Relaxed structures: Fm-3m ZrO2(110) on Pm-3m BaSnO3(110)

4 cells of ZrO2(110) on 3 of BaSnO3(110), with [1-10] along [1-11]; the film is strained by −0.6% and −0.6% in the plane and +0.6% along its normal. The learned potential PET-MAD placed the film on the substrate, for up to three pairs of terminations. DFT then relaxed up to 6 Å on each side of the interface, with the rest of the substrate held and the rest of the film rigid, and the same atoms of each slab alone.

The interface (21 Ba, 151 O, 21 Sn and 44 Zr atoms), relaxed in r2SCAN+rVV10:
237
Lattice="4.1233 5.8312 0 -8.2465 5.8312 0 0 0 53.76" pbc="T T F"
O -6.184 4.471 7.01
O -2.061 4.47 7.01
O 2.063 4.471 7.01
Ba -4.122 5.684 8.019
Ba 0.001 5.684 8.019
Ba -4.122 11.515 8.019
O 0.001 2.621 8.162
O -4.122 8.452 8.162
O 0.001 8.452 8.162
Sn -2.06 2.974 8.26
Sn 2.063 2.974 8.26
Sn -2.06 8.805 8.26
O -6.185 7.136 9.458
O -2.061 7.136 9.458
O 2.062 7.136 9.458
O -2.065 4.23 9.831
O 2.058 4.23 9.831
O -2.065 10.061 9.831
O -0.001 0.017 11.09
Ba -0.002 2.889 11.14
Sn -6.185 5.826 11.094
O -4.124 5.848 11.09
Sn -2.062 5.826 11.094
O -0.001 5.848 11.09
Sn 2.061 5.826 11.094
Ba -4.126 8.72 11.14
Ba -0.003 8.72 11.14
O -2.062 1.458 12.563
O -6.185 4.373 12.563
O -2.062 4.373 12.563
O 2.062 4.373 12.563
O -6.185 7.289 12.563
O -2.062 7.289 12.563
Ba 0 0 14.02
O -4.123 2.916 14.02
Sn -2.062 2.916 14.02
O 0 2.916 14.02
Sn 2.062 2.916 14.02
Ba -4.123 5.831 14.02
Ba 0 5.831 14.02
O -4.123 8.747 14.02
Sn -2.062 8.747 14.02
O -2.062 1.458 15.478
O -6.185 4.373 15.478
O -2.062 4.373 15.478
O 2.062 4.373 15.478
O -6.185 7.289 15.478
O -2.062 7.289 15.478
O 0 0 16.936
Ba -4.123 2.916 16.936
Ba 0 2.916 16.936
Sn -6.185 5.831 16.936
O -4.123 5.831 16.936
Sn -2.062 5.831 16.936
O 0 5.831 16.936
Sn 2.062 5.831 16.936
Ba -4.123 8.747 16.936
O -2.062 1.458 18.394
O -6.185 4.373 18.394
O -2.062 4.373 18.394
O 2.062 4.373 18.394
O -6.185 7.289 18.394
O -2.062 7.289 18.394
Ba 0 0 19.852
O -4.123 2.916 19.852
Sn -2.062 2.916 19.852
O 0 2.916 19.852
Sn 2.062 2.916 19.852
Ba -4.123 5.831 19.852
Ba 0 5.831 19.852
O -4.123 8.747 19.852
Sn -2.062 8.747 19.852
O -2.062 1.458 21.309
O -6.185 4.373 21.309
O -2.062 4.373 21.309
O 2.062 4.373 21.309
O -6.185 7.289 21.309
O -2.062 7.289 21.309
Ba -0.061 2.924 22.638
Sn 2.056 5.849 22.726
O -4.113 5.894 22.726
O 0.004 0.028 22.782
Sn -6.166 5.773 22.792
O -0.006 5.773 22.756
Sn -2.068 5.851 22.824
Ba -4.039 8.718 22.758
Ba -0.017 8.758 22.794
O -2.196 4.321 24.134
O 2.167 4.4 24.19
O 1.93 7.299 24.19
O -2.038 10.052 24.168
O -6.137 7.01 24.396
O -1.886 7.219 24.432
O 0.019 2.76 25.236
Sn -6.197 8.673 25.413
Sn -1.958 3.017 25.635
Ba 0.186 5.875 25.684
Ba 3.903 5.892 25.661
O -4.128 8.495 25.651
Sn -2.094 8.783 25.879
O -4.118 3.104 26.103
Ba -4.144 5.767 26.071
O -1.63 4.584 26.884
O -6.546 4.691 26.937
O -2.154 1.706 27.107
O 1.848 3.521 27.167
O -1.502 7.433 27.585
Zr 0.454 8.221 28.363
O -5.228 6.44 28.512
O 3.044 5.109 28.562
Zr -7.333 5.378 28.748
Zr -1.524 5.482 28.668
O 0.427 6.134 28.735
O 0.676 1.651 28.785
O -3.408 4.458 28.812
Zr -5.531 8.484 28.762
O -3.51 9.015 28.868
O -2.247 1.952 30.094
Zr 1.854 5.582 30.178
O -0.746 4.437 30.263
O -2.406 6.367 30.316
O -0.508 8.572 30.268
O 1.717 3.461 30.365
O -6.359 4.771 30.43
Zr -4.427 5.564 30.353
Zr -0.238 2.418 30.472
Zr -2.527 8.426 30.543
O -4.588 7.6 30.648
O -0.334 0.286 30.684
O -3.421 4.628 32.028
O 0.667 6.135 31.999
Zr 0.638 8.287 32.135
O 0.77 1.841 32.243
Zr -1.371 5.353 32.2
O -1.383 3.146 32.319
O -5.489 6.084 32.347
Zr -5.491 8.404 32.346
O -3.399 9.141 32.262
O 2.733 4.657 32.368
Zr -7.539 5.465 32.353
O -1.409 7.554 32.362
O -0.354 0.304 34.069
O -2.421 1.765 34.069
Zr -0.357 2.492 34.069
O -4.477 3.219 34.069
O 1.708 3.219 34.069
O -6.545 4.681 34.069
O -0.36 4.681 34.069
Zr -4.48 5.408 34.069
Zr 1.705 5.408 34.069
O -2.415 6.135 34.069
O -4.483 7.596 34.069
Zr -2.418 8.323 34.069
O 0.671 1.765 35.876
Zr -3.449 2.492 35.876
O -1.384 3.219 35.877
O -3.452 4.681 35.876
O 2.733 4.681 35.876
Zr -7.572 5.408 35.876
Zr -1.387 5.408 35.876
O -5.508 6.135 35.877
O 0.677 6.135 35.877
O -1.391 7.596 35.876
Zr -5.511 8.323 35.876
O -3.446 9.05 35.877
O -0.354 0.304 37.684
O -2.421 1.765 37.684
Zr -0.357 2.492 37.684
O -4.477 3.219 37.684
O 1.708 3.219 37.684
O -6.545 4.681 37.684
O -0.36 4.681 37.684
Zr -4.48 5.408 37.684
Zr 1.705 5.408 37.684
O -2.415 6.135 37.684
O -4.483 7.596 37.684
Zr -2.418 8.323 37.684
O 0.671 1.765 39.491
Zr -3.449 2.492 39.491
O -1.384 3.219 39.492
O -3.452 4.681 39.491
O 2.733 4.681 39.491
Zr -7.572 5.408 39.491
Zr -1.387 5.408 39.491
O -5.508 6.135 39.492
O 0.677 6.135 39.492
O -1.391 7.596 39.491
Zr -5.511 8.323 39.491
O -3.446 9.05 39.492
O -0.354 0.304 41.299
O -2.421 1.765 41.299
Zr -0.357 2.492 41.299
O -4.477 3.219 41.299
O 1.708 3.219 41.299
O -6.545 4.681 41.299
O -0.36 4.681 41.299
Zr -4.48 5.408 41.299
Zr 1.705 5.408 41.299
O -2.415 6.135 41.299
O -4.483 7.596 41.299
Zr -2.418 8.323 41.299
Zr -3.447 2.49 43.024
Zr -7.571 5.406 43.024
Zr -1.386 5.406 43.024
Zr -5.509 8.321 43.024
O 0.69 1.752 43.094
O -1.37 3.21 43.098
O -3.433 4.668 43.094
O 2.752 4.668 43.094
O -5.494 6.126 43.098
O 0.691 6.126 43.098
O -1.371 7.583 43.094
O -3.432 9.041 43.098
O -0.374 0.319 44.902
O -2.429 1.771 44.897
O -4.498 3.234 44.902
O 1.687 3.234 44.902
O -6.553 4.687 44.897
O -0.368 4.687 44.897
O -2.436 6.15 44.902
O -4.491 7.602 44.897
Zr -0.363 2.496 45.079
Zr -4.487 5.412 45.079
Zr 1.698 5.412 45.079
Zr -2.425 8.327 45.079
Zr -3.456 2.496 46.484
Zr -7.58 5.412 46.484
Zr -1.395 5.412 46.484
Zr -5.518 8.328 46.484
O -1.419 3.243 46.745
O -5.542 6.158 46.745
O 0.643 6.158 46.745
O -3.48 9.074 46.745
O 0.711 1.738 46.75
O -3.412 4.653 46.75
O 2.773 4.653 46.75
O -1.351 7.569 46.75

The strained slab of Fm-3m ZrO2(110) alone (88 O and 44 Zr atoms), relaxed in r2SCAN+rVV10:
132
Lattice="4.1233 5.8312 0 -8.2465 5.8312 0 0 0 32" pbc="T T F"
O 0.584 1.813 6.902
O -1.549 3.322 6.947
O -3.54 4.728 6.901
O 2.646 4.728 6.901
O -5.673 6.237 6.946
O 0.511 6.237 6.946
O -1.477 7.644 6.902
O -3.612 9.152 6.947
Zr -3.636 2.61 7.201
Zr -7.76 5.526 7.201
Zr -1.574 5.525 7.201
Zr -5.698 8.441 7.201
Zr -0.517 2.591 8.556
Zr -4.64 5.507 8.556
Zr 1.545 5.507 8.555
Zr -2.579 8.422 8.555
O -0.576 0.446 8.779
O -2.626 1.896 8.783
O -4.699 3.361 8.779
O 1.486 3.361 8.778
O -6.75 4.811 8.783
O -0.564 4.811 8.783
O -2.637 6.277 8.778
O -4.688 7.727 8.783
O -1.177 3.057 10.58
O -5.3 5.973 10.58
O 0.886 5.972 10.58
O -3.237 8.888 10.579
O 0.886 1.599 10.672
Zr -3.417 2.454 10.707
O -3.237 4.515 10.672
O 2.947 4.515 10.671
Zr -7.54 5.37 10.707
Zr -1.355 5.37 10.707
O -1.176 7.431 10.671
Zr -5.478 8.286 10.707
O -0.343 0.281 12.433
O -2.41 1.743 12.432
Zr -0.346 2.47 12.432
O -4.466 3.197 12.433
O 1.719 3.197 12.433
O -6.534 4.659 12.432
O -0.349 4.659 12.432
Zr -4.469 5.385 12.432
Zr 1.716 5.385 12.432
O -2.404 6.112 12.433
O -4.472 7.574 12.432
Zr -2.408 8.301 12.432
O 0.682 1.743 14.24
Zr -3.438 2.47 14.24
O -1.373 3.197 14.241
O -3.441 4.659 14.24
O 2.744 4.659 14.24
Zr -7.561 5.385 14.24
Zr -1.377 5.385 14.24
O -5.497 6.112 14.241
O 0.688 6.112 14.241
O -1.38 7.574 14.24
Zr -5.5 8.301 14.24
O -3.435 9.028 14.241
O -0.343 0.281 16.048
O -2.41 1.743 16.048
Zr -0.346 2.47 16.047
O -4.466 3.197 16.048
O 1.719 3.197 16.048
O -6.534 4.659 16.048
O -0.349 4.659 16.048
Zr -4.469 5.385 16.047
Zr 1.716 5.385 16.047
O -2.404 6.112 16.048
O -4.472 7.574 16.048
Zr -2.408 8.301 16.047
O 0.682 1.743 17.855
Zr -3.438 2.47 17.855
O -1.373 3.197 17.856
O -3.441 4.659 17.855
O 2.744 4.659 17.855
Zr -7.561 5.385 17.855
Zr -1.377 5.385 17.855
O -5.497 6.112 17.856
O 0.688 6.112 17.856
O -1.38 7.574 17.855
Zr -5.5 8.301 17.855
O -3.435 9.028 17.856
O -0.343 0.281 19.663
O -2.41 1.743 19.663
Zr -0.346 2.47 19.663
O -4.466 3.197 19.663
O 1.719 3.197 19.663
O -6.534 4.659 19.663
O -0.349 4.659 19.663
Zr -4.469 5.385 19.663
Zr 1.716 5.385 19.663
O -2.404 6.112 19.663
O -4.472 7.574 19.663
Zr -2.408 8.301 19.663
Zr -3.436 2.468 21.388
Zr -7.56 5.383 21.388
Zr -1.375 5.383 21.388
Zr -5.498 8.299 21.388
O 0.701 1.73 21.458
O -1.359 3.188 21.462
O -3.422 4.646 21.458
O 2.763 4.646 21.458
O -5.483 6.103 21.462
O 0.702 6.103 21.462
O -1.361 7.561 21.458
O -3.421 9.019 21.462
O -0.363 0.296 23.266
O -2.418 1.749 23.261
O -4.487 3.212 23.266
O 1.698 3.212 23.266
O -6.542 4.664 23.261
O -0.357 4.664 23.261
O -2.425 6.127 23.266
O -4.48 7.58 23.261
Zr -0.353 2.474 23.443
Zr -4.476 5.389 23.443
Zr 1.709 5.389 23.443
Zr -2.414 8.305 23.443
Zr -3.446 2.474 24.848
Zr -7.569 5.389 24.848
Zr -1.384 5.389 24.848
Zr -5.507 8.305 24.848
O 0.722 1.715 25.114
O -1.408 3.22 25.108
O -3.401 4.631 25.114
O 2.784 4.631 25.114
O -5.531 6.136 25.108
O 0.654 6.136 25.108
O -1.34 7.547 25.114
O -3.469 9.051 25.108
